Relaxed structures from a DFT study of Ru at the Σ9 (114)[1-10] symmetric tilt grain boundary in bcc Mo

They can include metastable forms and reference structures, such as a clean host or a free molecule. Learned potentials proposed many of the starting structures, and made any amorphous part.

A periodic cell (Mo143Ru), relaxed in r2SCAN with the first 20 atoms held:
144
Lattice="8.9117 0 0 0 9.4523 0 0 0 27.2938" pbc="T T T"
Mo 1.114 3.699 0.082
Mo 5.57 3.699 0.082
Mo 3.342 8.425 0.082
Mo 7.798 8.425 0.082
Mo 1.114 1.07 0.304
Mo 5.57 1.07 0.304
Mo 3.342 5.796 0.304
Mo 7.798 5.796 0.304
Mo 3.342 3.192 1.466
Mo 7.798 3.192 1.466
Mo 1.114 7.918 1.466
Mo 5.57 7.918 1.466
Mo 3.342 0.528 25.355
Mo 7.798 0.528 25.355
Mo 1.114 5.255 25.355
Mo 5.57 5.255 25.355
Mo 3.342 3.078 26.033
Mo 7.798 3.078 26.033
Mo 1.114 7.804 26.033
Mo 5.57 7.804 26.033
Mo 3.342 0.627 2.094
Mo 7.798 0.626 2.094
Mo 1.114 5.352 2.091
Mo 5.57 5.353 2.091
Mo 1.115 2.665 2.867
Mo 5.571 2.664 2.867
Mo 3.343 7.39 2.866
Mo 7.799 7.39 2.866
Mo 1.115 0.064 3.562
Mo 5.57 0.064 3.562
Mo 3.342 4.79 3.564
Mo 7.799 4.79 3.564
Mo 3.341 2.133 4.358
Mo 7.798 2.133 4.357
Mo 1.114 6.862 4.358
Mo 5.569 6.861 4.356
Mo 1.114 4.258 5.057
Mo 5.57 4.259 5.055
Mo 3.342 8.985 5.059
Mo 7.798 8.985 5.059
Mo 1.113 1.629 5.826
Mo 5.569 1.629 5.824
Mo 3.341 6.354 5.822
Mo 7.798 6.354 5.822
Mo 3.341 3.74 6.541
Mo 7.797 3.74 6.541
Mo 1.113 8.467 6.535
Mo 5.569 8.467 6.537
Mo 3.339 1.095 7.336
Mo 7.798 1.095 7.336
Mo 1.112 5.824 7.333
Mo 5.568 5.824 7.331
Mo 1.112 3.209 8.043
Mo 5.568 3.212 8.03
Mo 3.34 7.939 8.041
Mo 7.795 7.939 8.041
Mo 1.111 0.583 8.807
Mo 5.567 0.586 8.794
Mo 3.341 5.308 8.793
Mo 7.793 5.309 8.792
Mo 3.342 2.7 9.521
Mo 7.793 2.7 9.521
Mo 1.112 7.425 9.5
Mo 5.568 7.434 9.51
Mo 3.333 0.045 10.315
Mo 7.802 0.044 10.315
Mo 1.111 4.764 10.297
Mo 5.568 4.775 10.297
Mo 1.112 2.166 11.031
Mo 5.568 2.177 10.992
Mo 3.335 6.902 11.006
Mo 7.801 6.902 11.006
Mo 3.338 4.196 11.724
Mo 7.797 4.196 11.724
Mo 5.568 8.929 11.72
Mo 1.111 8.935 11.761
Mo 3.338 1.659 12.412
Mo 7.799 1.66 12.412
Mo 1.113 6.378 12.386
Mo 5.568 6.384 12.389
Ru 1.113 1.02 13.73
Mo 5.569 1.043 13.733
Mo 3.332 5.755 13.732
Mo 7.805 5.756 13.732
Mo 1.107 3.673 13.88
Mo 3.288 8.415 13.92
Mo 7.842 8.415 13.92
Mo 5.565 3.677 13.954
Mo 3.335 1.546 15.093
Mo 7.799 1.546 15.092
Mo 1.111 6.286 15.118
Mo 5.567 6.281 15.101
Mo 3.335 4.106 15.726
Mo 7.797 4.106 15.725
Mo 1.11 8.846 15.703
Mo 5.566 8.841 15.729
Mo 1.111 2.069 16.473
Mo 5.566 2.075 16.515
Mo 3.333 6.806 16.499
Mo 7.8 6.806 16.499
Mo 1.111 4.666 17.196
Mo 5.566 4.675 17.193
Mo 3.335 9.398 17.189
Mo 7.799 9.398 17.188
Mo 3.343 2.597 17.981
Mo 7.793 2.597 17.981
Mo 1.112 7.32 18.005
Mo 5.568 7.329 17.991
Mo 1.111 0.476 18.682
Mo 5.567 0.476 18.692
Mo 3.341 5.199 18.692
Mo 7.794 5.199 18.692
Mo 1.112 3.101 19.449
Mo 5.568 3.103 19.463
Mo 3.341 7.829 19.453
Mo 7.796 7.829 19.454
Mo 3.34 0.991 20.168
Mo 7.797 0.991 20.168
Mo 1.112 5.717 20.17
Mo 5.568 5.718 20.169
Mo 3.341 3.634 20.962
Mo 7.796 3.634 20.962
Mo 1.113 8.362 20.969
Mo 5.569 8.362 20.966
Mo 1.113 1.521 21.67
Mo 5.569 1.52 21.671
Mo 3.341 6.246 21.672
Mo 7.797 6.246 21.672
Mo 1.114 4.145 22.425
Mo 5.569 4.145 22.427
Mo 3.341 8.871 22.425
Mo 7.798 8.871 22.425
Mo 3.341 2.023 23.145
Mo 7.798 2.023 23.145
Mo 5.569 6.75 23.145
Mo 1.113 6.751 23.144
Mo 3.341 4.682 23.933
Mo 7.799 4.682 23.933
Mo 1.114 9.409 23.935
Mo 5.57 9.408 23.935
Mo 1.115 2.558 24.645
Mo 5.57 2.558 24.644
Mo 3.342 7.284 24.645
Mo 7.799 7.284 24.645

A periodic cell (Mo143Ru), relaxed in r2SCAN with the first 20 atoms held:
144
Lattice="8.9117 0 0 0 9.4523 0 0 0 27.2938" pbc="T T T"
Mo 1.114 3.699 0.082
Mo 5.57 3.699 0.082
Mo 3.342 8.425 0.082
Mo 7.798 8.425 0.082
Mo 1.114 1.07 0.304
Mo 5.57 1.07 0.304
Mo 3.342 5.796 0.304
Mo 7.798 5.796 0.304
Mo 3.342 3.192 1.466
Mo 7.798 3.192 1.466
Mo 1.114 7.918 1.466
Mo 5.57 7.918 1.466
Mo 3.342 0.528 25.355
Mo 7.798 0.528 25.355
Mo 1.114 5.255 25.355
Mo 5.57 5.255 25.355
Mo 3.342 3.078 26.033
Mo 7.798 3.078 26.033
Mo 1.114 7.804 26.033
Mo 5.57 7.804 26.033
Mo 3.342 0.625 2.091
Mo 7.799 0.625 2.091
Mo 1.115 5.351 2.093
Mo 5.57 5.351 2.093
Mo 1.116 2.662 2.865
Mo 5.571 2.661 2.865
Mo 3.344 7.388 2.866
Mo 7.8 7.389 2.865
Mo 1.116 0.062 3.561
Mo 5.572 0.062 3.561
Mo 3.344 4.788 3.564
Mo 7.8 4.788 3.561
Mo 3.343 2.131 4.356
Mo 7.799 2.13 4.355
Mo 1.115 6.856 4.355
Mo 5.571 6.857 4.355
Mo 1.115 4.255 5.057
Mo 5.572 4.255 5.057
Mo 3.344 8.981 5.055
Mo 7.799 8.981 5.054
Mo 1.116 1.624 5.821
Mo 5.571 1.624 5.821
Mo 3.344 6.347 5.824
Mo 7.8 6.351 5.819
Mo 3.343 3.731 6.542
Mo 7.799 3.735 6.531
Mo 1.116 8.46 6.534
Mo 5.571 8.46 6.534
Mo 3.342 1.088 7.333
Mo 7.799 1.089 7.326
Mo 1.116 5.814 7.328
Mo 5.569 5.814 7.328
Mo 1.115 3.203 8.036
Mo 5.569 3.203 8.036
Mo 3.342 7.926 8.031
Mo 7.798 7.931 8.034
Mo 1.117 0.578 8.795
Mo 5.567 0.578 8.795
Mo 3.342 5.295 8.802
Mo 7.798 5.306 8.785
Mo 3.343 2.686 9.525
Mo 7.798 2.701 9.493
Mo 1.117 7.426 9.506
Mo 5.569 7.426 9.506
Mo 3.342 0.03 10.301
Mo 7.799 0.037 10.297
Mo 1.123 4.757 10.301
Mo 5.562 4.757 10.301
Mo 1.09 2.163 11.003
Mo 5.596 2.164 11.003
Mo 3.344 6.905 11
Mo 7.799 6.895 11.004
Mo 7.799 4.196 11.702
Mo 1.122 8.921 11.719
Mo 5.563 8.922 11.717
Mo 3.342 4.143 11.753
Ru 3.344 1.619 12.363
Mo 7.8 1.646 12.386
Mo 1.118 6.364 12.379
Mo 5.568 6.363 12.379
Mo 1.126 1.044 13.717
Mo 5.562 1.041 13.717
Mo 3.343 5.761 13.716
Mo 7.799 5.753 13.72
Mo 7.796 8.41 13.923
Mo 1.094 3.679 13.979
Mo 5.585 3.678 13.98
Mo 3.34 8.389 13.961
Mo 7.797 1.549 15.111
Mo 3.342 1.57 15.055
Mo 1.113 6.279 15.108
Mo 5.569 6.279 15.108
Mo 3.34 4.116 15.734
Mo 7.796 4.115 15.735
Mo 1.116 8.852 15.717
Mo 5.565 8.852 15.718
Mo 1.118 2.073 16.495
Mo 5.564 2.073 16.495
Mo 3.341 6.804 16.501
Mo 7.797 6.806 16.501
Mo 1.113 4.676 17.204
Mo 5.569 4.677 17.204
Mo 3.341 9.403 17.19
Mo 7.797 9.403 17.196
Mo 3.342 2.599 17.983
Mo 7.798 2.603 17.997
Mo 1.114 7.332 17.995
Mo 5.569 7.332 17.995
Mo 1.115 0.479 18.689
Mo 5.568 0.479 18.689
Mo 3.341 5.203 18.694
Mo 7.797 5.205 18.694
Mo 1.114 3.105 19.458
Mo 5.569 3.105 19.458
Mo 3.342 7.832 19.456
Mo 7.798 7.833 19.457
Mo 3.342 0.993 20.171
Mo 7.798 0.993 20.171
Mo 1.114 5.721 20.174
Mo 5.57 5.722 20.174
Mo 3.342 3.637 20.964
Mo 7.798 3.638 20.967
Mo 1.115 8.364 20.967
Mo 5.57 8.364 20.967
Mo 1.114 1.523 21.672
Mo 5.57 1.523 21.672
Mo 3.342 6.249 21.673
Mo 7.798 6.249 21.673
Mo 1.115 4.147 22.427
Mo 5.57 4.147 22.427
Mo 3.342 8.873 22.426
Mo 7.798 8.873 22.427
Mo 3.342 2.025 23.146
Mo 7.798 2.024 23.146
Mo 1.114 6.752 23.146
Mo 5.57 6.752 23.146
Mo 3.343 4.684 23.934
Mo 7.799 4.684 23.935
Mo 1.115 9.41 23.935
Mo 5.57 9.41 23.936
Mo 1.115 2.559 24.645
Mo 5.571 2.559 24.645
Mo 3.343 7.285 24.646
Mo 7.799 7.285 24.646

A periodic cell (Mo143Ru), relaxed in r2SCAN with the first 20 atoms held:
144
Lattice="8.9117 0 0 0 9.4523 0 0 0 27.2938" pbc="T T T"
Mo 1.114 3.699 0.082
Mo 5.57 3.699 0.082
Mo 3.342 8.425 0.082
Mo 7.798 8.425 0.082
Mo 1.114 1.07 0.304
Mo 5.57 1.07 0.304
Mo 3.342 5.796 0.304
Mo 7.798 5.796 0.304
Mo 3.342 3.192 1.466
Mo 7.798 3.192 1.466
Mo 1.114 7.918 1.466
Mo 5.57 7.918 1.466
Mo 3.342 0.528 25.355
Mo 7.798 0.528 25.355
Mo 1.114 5.255 25.355
Mo 5.57 5.255 25.355
Mo 3.342 3.078 26.033
Mo 7.798 3.078 26.033
Mo 1.114 7.804 26.033
Mo 5.57 7.804 26.033
Mo 3.342 0.62 2.093
Mo 7.797 0.619 2.093
Mo 1.114 5.346 2.092
Mo 5.569 5.346 2.092
Mo 1.115 2.653 2.866
Mo 5.57 2.653 2.866
Mo 3.343 7.379 2.865
Mo 7.798 7.379 2.866
Mo 1.115 0.049 3.563
Mo 5.57 0.05 3.563
Mo 3.343 4.776 3.564
Mo 7.798 4.776 3.563
Mo 3.343 2.116 4.352
Mo 7.798 2.116 4.352
Mo 1.115 6.843 4.352
Mo 5.57 6.843 4.352
Mo 1.115 4.237 5.054
Mo 5.571 4.237 5.054
Mo 3.343 8.963 5.056
Mo 7.799 8.963 5.055
Mo 1.115 1.602 5.825
Mo 5.57 1.602 5.825
Mo 3.342 6.328 5.823
Mo 7.798 6.328 5.823
Mo 3.342 3.712 6.538
Mo 7.798 3.712 6.535
Mo 1.114 8.439 6.534
Mo 5.57 8.439 6.534
Mo 3.342 1.064 7.324
Mo 7.798 1.063 7.323
Mo 1.114 5.792 7.321
Mo 5.57 5.792 7.321
Mo 1.114 3.174 8.033
Mo 5.569 3.173 8.034
Mo 3.341 7.902 8.036
Mo 7.797 7.902 8.035
Mo 1.115 0.539 8.807
Mo 5.567 0.539 8.807
Mo 3.341 5.264 8.801
Mo 7.797 5.265 8.801
Mo 3.341 2.653 9.514
Mo 7.797 2.657 9.501
Mo 1.114 7.386 9.502
Mo 5.569 7.386 9.502
Mo 3.341 0.003 10.303
Mo 7.797 0.001 10.296
Mo 1.113 4.729 10.287
Mo 5.569 4.729 10.287
Mo 1.118 2.121 11
Mo 5.564 2.121 11.001
Mo 3.341 6.852 10.995
Mo 7.797 6.854 10.995
Mo 3.342 4.154 11.755
Mo 7.798 4.152 11.754
Mo 1.119 8.891 11.773
Mo 5.565 8.891 11.773
Mo 3.342 1.603 12.441
Mo 7.799 1.577 12.384
Mo 1.114 6.311 12.386
Mo 5.57 6.311 12.386
Mo 1.088 3.689 13.505
Mo 5.591 3.69 13.502
Mo 3.341 8.4 13.533
Mo 7.796 8.42 13.573
Mo 1.129 1.053 13.777
Mo 5.559 1.053 13.777
Mo 3.343 5.767 13.774
Mo 7.8 5.76 13.77
Ru 3.344 1.584 15.148
Mo 7.799 1.619 15.113
Mo 1.118 6.334 15.119
Mo 5.568 6.334 15.12
Mo 3.341 4.109 15.73
Mo 7.797 4.162 15.783
Mo 1.121 8.887 15.767
Mo 5.562 8.887 15.767
Mo 1.087 2.117 16.492
Mo 5.596 2.118 16.493
Mo 7.797 6.849 16.491
Mo 3.341 6.857 16.496
Mo 1.122 4.705 17.187
Mo 5.561 4.706 17.188
Mo 3.341 9.429 17.19
Mo 7.798 9.438 17.193
Mo 3.342 2.633 17.973
Mo 7.798 2.648 18.005
Mo 1.116 7.372 17.992
Mo 5.567 7.373 17.992
Mo 1.116 0.516 18.7
Mo 5.567 0.517 18.7
Mo 3.342 5.233 18.692
Mo 7.797 5.244 18.71
Mo 1.115 3.134 19.455
Mo 5.568 3.134 19.455
Mo 3.342 7.857 19.461
Mo 7.798 7.861 19.457
Mo 3.341 1.017 20.161
Mo 7.798 1.018 20.168
Mo 1.115 5.742 20.165
Mo 5.568 5.742 20.166
Mo 3.342 3.655 20.96
Mo 7.798 3.66 20.971
Mo 1.115 8.385 20.968
Mo 5.57 8.385 20.968
Mo 1.115 1.544 21.675
Mo 5.57 1.544 21.675
Mo 3.342 6.267 21.672
Mo 7.798 6.271 21.677
Mo 1.114 4.163 22.425
Mo 5.571 4.163 22.426
Mo 3.342 8.889 22.427
Mo 7.798 8.89 22.427
Mo 3.342 2.037 23.142
Mo 7.798 2.037 23.144
Mo 1.115 6.763 23.144
Mo 5.57 6.763 23.144
Mo 3.343 4.693 23.935
Mo 7.799 4.694 23.939
Mo 1.115 9.42 23.937
Mo 5.571 9.42 23.937
Mo 1.115 2.565 24.647
Mo 5.57 2.565 24.648
Mo 3.343 7.291 24.646
Mo 7.799 7.293 24.647

A periodic cell (Mo143Ru), relaxed in r2SCAN with the first 20 atoms held:
144
Lattice="8.9117 0 0 0 9.4523 0 0 0 27.2938" pbc="T T T"
Mo 1.114 3.699 0.082
Mo 5.57 3.699 0.082
Mo 3.342 8.425 0.082
Mo 7.798 8.425 0.082
Mo 1.114 1.07 0.304
Mo 5.57 1.07 0.304
Mo 3.342 5.796 0.304
Mo 7.798 5.796 0.304
Mo 3.342 3.192 1.466
Mo 7.798 3.192 1.466
Mo 1.114 7.918 1.466
Mo 5.57 7.918 1.466
Mo 3.342 0.528 25.355
Mo 7.798 0.528 25.355
Mo 1.114 5.255 25.355
Mo 5.57 5.255 25.355
Mo 3.342 3.078 26.033
Mo 7.798 3.078 26.033
Mo 1.114 7.804 26.033
Mo 5.57 7.804 26.033
Mo 3.343 0.627 2.091
Mo 7.799 0.628 2.089
Mo 1.115 5.354 2.088
Mo 5.571 5.354 2.088
Mo 1.116 2.666 2.863
Mo 5.572 2.666 2.864
Mo 3.344 7.393 2.863
Mo 7.8 7.393 2.865
Mo 1.117 0.067 3.558
Mo 5.573 0.067 3.558
Mo 3.344 4.793 3.558
Mo 7.8 4.794 3.558
Mo 3.344 2.138 4.352
Mo 7.8 2.138 4.353
Mo 1.117 6.864 4.354
Mo 5.571 6.864 4.354
Mo 1.118 4.264 5.051
Mo 5.572 4.265 5.051
Mo 3.345 8.99 5.056
Mo 7.8 8.989 5.053
Mo 1.117 1.635 5.817
Mo 5.573 1.635 5.817
Mo 3.345 6.364 5.814
Mo 7.8 6.359 5.824
Mo 3.344 3.747 6.53
Mo 7.8 3.746 6.528
Mo 1.117 8.473 6.532
Mo 5.572 8.473 6.532
Mo 3.344 1.104 7.326
Mo 7.8 1.101 7.318
Mo 1.114 5.83 7.329
Mo 5.574 5.83 7.329
Mo 1.113 3.219 8.027
Mo 5.575 3.219 8.027
Mo 3.344 7.942 8.033
Mo 7.8 7.943 8.037
Mo 1.121 0.593 8.785
Mo 5.566 0.593 8.785
Mo 3.344 5.326 8.771
Mo 7.799 5.313 8.798
Mo 3.344 2.721 9.504
Mo 7.8 2.685 9.466
Mo 1.114 7.443 9.506
Mo 5.575 7.443 9.506
Mo 3.344 0.065 10.301
Mo 7.8 0.075 10.298
Mo 1.11 4.788 10.293
Mo 5.579 4.787 10.293
Mo 1.105 2.202 11
Mo 5.585 2.202 11
Mo 3.345 6.907 11.007
Mo 7.801 6.951 11.008
Ru 7.801 4.206 11.646
Mo 3.345 4.214 11.678
Mo 1.108 8.938 11.71
Mo 5.581 8.938 11.709
Mo 3.346 1.666 12.387
Mo 7.802 1.717 12.397
Mo 1.108 6.365 12.383
Mo 5.583 6.365 12.383
Mo 1.103 1.032 13.721
Mo 5.587 1.032 13.72
Mo 3.346 5.746 13.715
Mo 7.801 5.661 13.683
Mo 7.797 8.331 13.971
Mo 3.341 8.382 13.972
Mo 1.133 3.645 14.053
Mo 5.552 3.645 14.053
Mo 3.343 1.512 15.113
Mo 7.798 1.51 15.114
Mo 1.101 6.236 15.103
Mo 5.584 6.236 15.103
Mo 3.342 4.09 15.732
Mo 1.111 8.809 15.724
Mo 5.573 8.808 15.724
Mo 7.798 4.085 15.757
Mo 1.115 2.047 16.514
Mo 5.569 2.047 16.513
Mo 3.342 6.775 16.503
Mo 7.798 6.771 16.498
Mo 1.115 4.654 17.216
Mo 5.569 4.654 17.216
Mo 3.342 9.373 17.203
Mo 7.798 9.371 17.206
Mo 3.343 2.578 17.999
Mo 7.799 2.577 18.003
Mo 1.115 7.304 17.995
Mo 5.571 7.304 17.995
Mo 1.114 0.453 18.697
Mo 5.571 0.453 18.697
Mo 3.342 5.183 18.697
Mo 7.799 5.184 18.701
Mo 1.115 3.085 19.467
Mo 5.571 3.085 19.467
Mo 3.343 7.811 19.46
Mo 7.799 7.81 19.462
Mo 3.343 0.975 20.178
Mo 7.799 0.975 20.18
Mo 1.116 5.704 20.182
Mo 5.57 5.704 20.182
Mo 3.343 3.622 20.971
Mo 7.799 3.623 20.971
Mo 1.115 8.348 20.97
Mo 5.571 8.348 20.97
Mo 1.115 1.509 21.677
Mo 5.571 1.508 21.678
Mo 3.343 6.236 21.676
Mo 7.799 6.236 21.678
Mo 1.116 4.136 22.432
Mo 5.571 4.136 22.432
Mo 3.343 8.861 22.43
Mo 7.799 8.862 22.43
Mo 3.343 2.016 23.149
Mo 7.798 2.016 23.149
Mo 5.571 6.743 23.15
Mo 1.115 6.743 23.15
Mo 3.343 4.677 23.936
Mo 7.799 4.677 23.937
Mo 1.115 9.403 23.936
Mo 5.571 9.403 23.936
Mo 1.115 2.554 24.648
Mo 5.571 2.554 24.648
Mo 3.343 7.28 24.647
Mo 7.799 7.28 24.648

A periodic cell (Mo143Ru), relaxed in r2SCAN with the first 20 atoms held:
144
Lattice="8.9117 0 0 0 9.4523 0 0 0 27.2938" pbc="T T T"
Mo 1.114 3.699 0.082
Mo 5.57 3.699 0.082
Mo 3.342 8.425 0.082
Mo 7.798 8.425 0.082
Mo 1.114 1.07 0.304
Mo 5.57 1.07 0.304
Mo 3.342 5.796 0.304
Mo 7.798 5.796 0.304
Mo 3.342 3.192 1.466
Mo 7.798 3.192 1.466
Mo 1.114 7.918 1.466
Mo 5.57 7.918 1.466
Mo 3.342 0.528 25.355
Mo 7.798 0.528 25.355
Mo 1.114 5.255 25.355
Mo 5.57 5.255 25.355
Mo 3.342 3.078 26.033
Mo 7.798 3.078 26.033
Mo 1.114 7.804 26.033
Mo 5.57 7.804 26.033
Mo 3.344 0.623 2.094
Mo 7.799 0.623 2.094
Mo 1.115 5.349 2.093
Mo 5.571 5.35 2.092
Mo 1.117 2.659 2.865
Mo 5.572 2.659 2.865
Mo 3.344 7.385 2.866
Mo 7.8 7.385 2.867
Mo 1.117 0.057 3.563
Mo 5.573 0.058 3.562
Mo 3.345 4.783 3.564
Mo 7.801 4.783 3.564
Mo 3.345 2.126 4.356
Mo 7.801 2.126 4.355
Mo 1.117 6.852 4.356
Mo 5.573 6.852 4.354
Mo 1.118 4.249 5.057
Mo 5.574 4.25 5.057
Mo 3.346 8.975 5.057
Mo 7.801 8.975 5.057
Mo 1.118 1.617 5.821
Mo 5.574 1.618 5.821
Mo 3.345 6.343 5.824
Mo 7.803 6.343 5.824
Mo 3.346 3.727 6.538
Mo 7.802 3.728 6.538
Mo 1.119 8.454 6.536
Mo 5.574 8.453 6.536
Mo 3.345 1.081 7.33
Mo 7.803 1.081 7.329
Mo 1.118 5.808 7.331
Mo 5.574 5.809 7.327
Mo 1.118 3.196 8.039
Mo 5.574 3.196 8.031
Mo 3.346 7.92 8.04
Mo 7.802 7.92 8.039
Mo 1.117 0.564 8.795
Mo 5.573 0.569 8.789
Mo 3.347 5.292 8.8
Mo 7.8 5.292 8.8
Mo 3.345 2.685 9.511
Mo 7.804 2.685 9.511
Mo 1.119 7.412 9.513
Mo 5.574 7.413 9.507
Mo 3.345 0.023 10.296
Mo 7.804 0.023 10.296
Mo 1.119 4.753 10.307
Mo 5.574 4.756 10.296
Mo 1.119 2.138 11.008
Mo 5.575 2.155 10.995
Mo 3.345 6.881 11.014
Mo 7.806 6.88 11.015
Mo 3.345 4.173 11.736
Mo 7.805 4.173 11.735
Mo 1.12 8.916 11.74
Mo 5.575 8.9 11.71
Mo 3.354 1.613 12.396
Mo 7.798 1.613 12.396
Mo 5.576 6.349 12.388
Mo 1.12 6.361 12.416
Mo 1.118 3.676 13.566
Mo 5.577 1.009 13.724
Mo 1.12 1.054 13.765
Mo 3.356 5.737 13.756
Mo 7.797 5.735 13.757
Mo 5.571 3.631 13.914
Mo 3.323 8.375 13.937
Mo 7.821 8.374 13.938
Mo 3.352 1.549 15.112
Mo 7.796 1.548 15.112
Mo 1.118 6.246 15.144
Mo 5.574 6.266 15.115
Mo 1.116 8.809 15.718
Mo 5.573 8.838 15.746
Mo 3.326 4.093 15.757
Mo 7.82 4.092 15.758
Ru 1.117 2.102 16.501
Mo 5.573 2.068 16.501
Mo 3.343 6.792 16.511
Mo 7.802 6.791 16.512
Mo 1.116 4.664 17.215
Mo 5.573 4.664 17.195
Mo 3.329 9.41 17.194
Mo 7.816 9.41 17.193
Mo 3.365 2.604 17.998
Mo 7.781 2.605 17.998
Mo 1.117 7.338 17.999
Mo 5.572 7.339 17.993
Mo 1.116 0.481 18.681
Mo 5.572 0.477 18.695
Mo 3.342 5.202 18.701
Mo 7.802 5.202 18.701
Mo 1.116 3.094 19.442
Mo 5.573 3.106 19.468
Mo 3.341 7.832 19.46
Mo 7.804 7.831 19.46
Mo 3.339 0.992 20.168
Mo 7.805 0.992 20.168
Mo 1.117 5.717 20.173
Mo 5.572 5.718 20.171
Mo 3.345 3.635 20.967
Mo 7.8 3.635 20.967
Mo 1.116 8.357 20.973
Mo 5.572 8.364 20.969
Mo 1.116 1.52 21.667
Mo 5.572 1.52 21.674
Mo 3.345 6.248 21.678
Mo 7.798 6.248 21.678
Mo 1.116 4.143 22.421
Mo 5.571 4.146 22.43
Mo 3.343 8.873 22.427
Mo 7.8 8.873 22.427
Mo 3.342 2.024 23.145
Mo 7.8 2.024 23.145
Mo 1.115 6.75 23.146
Mo 5.571 6.751 23.145
Mo 3.344 4.684 23.935
Mo 7.799 4.683 23.935
Mo 1.115 9.409 23.938
Mo 5.571 9.409 23.936
Mo 1.115 2.559 24.643
Mo 5.571 2.558 24.646
Mo 3.343 7.284 24.649
Mo 7.799 7.284 24.648

A periodic cell (Mo143Ru), relaxed in r2SCAN with the first 20 atoms held:
144
Lattice="8.9117 0 0 0 9.4523 0 0 0 27.2938" pbc="T T T"
Mo 1.114 3.699 0.082
Mo 5.57 3.699 0.082
Mo 3.342 8.425 0.082
Mo 7.798 8.425 0.082
Mo 1.114 1.07 0.304
Mo 5.57 1.07 0.304
Mo 3.342 5.796 0.304
Mo 7.798 5.796 0.304
Mo 3.342 3.192 1.466
Mo 7.798 3.192 1.466
Mo 1.114 7.918 1.466
Mo 5.57 7.918 1.466
Mo 3.342 0.528 25.355
Mo 7.798 0.528 25.355
Mo 1.114 5.255 25.355
Mo 5.57 5.255 25.355
Mo 3.342 3.078 26.033
Mo 7.798 3.078 26.033
Mo 1.114 7.804 26.033
Mo 5.57 7.804 26.033
Mo 3.342 0.627 2.092
Mo 7.799 0.627 2.092
Mo 1.115 5.352 2.093
Mo 5.571 5.353 2.091
Mo 1.116 2.665 2.867
Mo 5.572 2.664 2.865
Mo 3.344 7.39 2.864
Mo 7.8 7.391 2.864
Mo 1.117 0.066 3.559
Mo 5.572 0.066 3.559
Mo 3.345 4.791 3.562
Mo 7.8 4.791 3.563
Mo 3.343 2.136 4.355
Mo 7.801 2.135 4.356
Mo 1.116 6.862 4.355
Mo 5.572 6.862 4.354
Mo 1.117 4.259 5.062
Mo 5.572 4.261 5.053
Mo 3.345 8.988 5.056
Mo 7.801 8.987 5.056
Mo 1.117 1.63 5.827
Mo 5.573 1.63 5.82
Mo 3.345 6.357 5.819
Mo 7.8 6.357 5.819
Mo 3.345 3.741 6.536
Mo 7.8 3.742 6.537
Mo 1.117 8.464 6.528
Mo 5.573 8.47 6.531
Mo 3.34 1.098 7.333
Mo 7.805 1.098 7.333
Mo 1.117 5.825 7.33
Mo 5.572 5.827 7.327
Mo 1.116 3.206 8.049
Mo 5.572 3.216 8.023
Mo 3.342 7.941 8.036
Mo 7.802 7.941 8.035
Mo 1.116 0.589 8.799
Mo 5.571 0.589 8.788
Mo 3.343 5.312 8.789
Mo 7.8 5.312 8.789
Mo 3.361 2.712 9.502
Mo 7.784 2.712 9.502
Mo 1.117 7.444 9.506
Mo 5.572 7.445 9.505
Mo 3.328 0.061 10.301
Mo 7.817 0.061 10.301
Mo 1.116 4.769 10.285
Mo 5.573 4.772 10.297
Ru 1.118 2.193 10.999
Mo 5.573 2.174 11.005
Mo 3.343 6.895 11.002
Mo 7.804 6.895 11.001
Mo 3.327 4.181 11.704
Mo 7.819 4.181 11.704
Mo 1.117 8.898 11.728
Mo 5.573 8.929 11.703
Mo 3.352 1.639 12.381
Mo 7.796 1.638 12.381
Mo 1.118 6.341 12.37
Mo 5.574 6.371 12.382
Mo 5.574 1.019 13.73
Mo 1.117 1.06 13.691
Mo 3.351 5.75 13.719
Mo 7.797 5.751 13.719
Mo 5.569 3.649 13.926
Mo 3.33 8.386 13.949
Mo 7.81 8.385 13.949
Mo 1.115 3.678 14.009
Mo 3.345 1.534 15.097
Mo 7.798 1.536 15.097
Mo 1.116 6.268 15.103
Mo 5.571 6.26 15.108
Mo 3.342 4.1 15.73
Mo 7.799 4.101 15.73
Mo 1.115 8.832 15.717
Mo 5.571 8.826 15.74
Mo 1.115 2.059 16.491
Mo 5.571 2.063 16.508
Mo 3.342 6.788 16.504
Mo 7.8 6.788 16.504
Mo 1.115 4.663 17.204
Mo 5.57 4.662 17.2
Mo 3.34 9.389 17.198
Mo 7.801 9.388 17.198
Mo 3.343 2.591 17.991
Mo 7.799 2.592 17.991
Mo 1.115 7.318 17.994
Mo 5.571 7.319 17.995
Mo 1.115 0.467 18.692
Mo 5.571 0.469 18.696
Mo 3.344 5.194 18.693
Mo 7.798 5.194 18.693
Mo 1.115 3.095 19.456
Mo 5.571 3.096 19.461
Mo 3.343 7.822 19.459
Mo 7.799 7.822 19.459
Mo 3.343 0.985 20.172
Mo 7.8 0.985 20.172
Mo 1.115 5.712 20.175
Mo 5.571 5.712 20.174
Mo 3.343 3.63 20.967
Mo 7.799 3.63 20.967
Mo 1.116 8.357 20.967
Mo 5.571 8.357 20.967
Mo 1.115 1.516 21.674
Mo 5.571 1.517 21.675
Mo 3.343 6.242 21.674
Mo 7.799 6.242 21.674
Mo 1.115 4.141 22.427
Mo 5.571 4.142 22.428
Mo 3.343 8.868 22.428
Mo 7.799 8.868 22.428
Mo 3.342 2.021 23.146
Mo 7.799 2.021 23.146
Mo 1.115 6.747 23.147
Mo 5.57 6.747 23.147
Mo 3.343 4.68 23.935
Mo 7.799 4.68 23.935
Mo 1.115 9.407 23.935
Mo 5.571 9.407 23.935
Mo 1.115 2.557 24.646
Mo 5.571 2.557 24.647
Mo 3.343 7.283 24.645
Mo 7.799 7.283 24.645
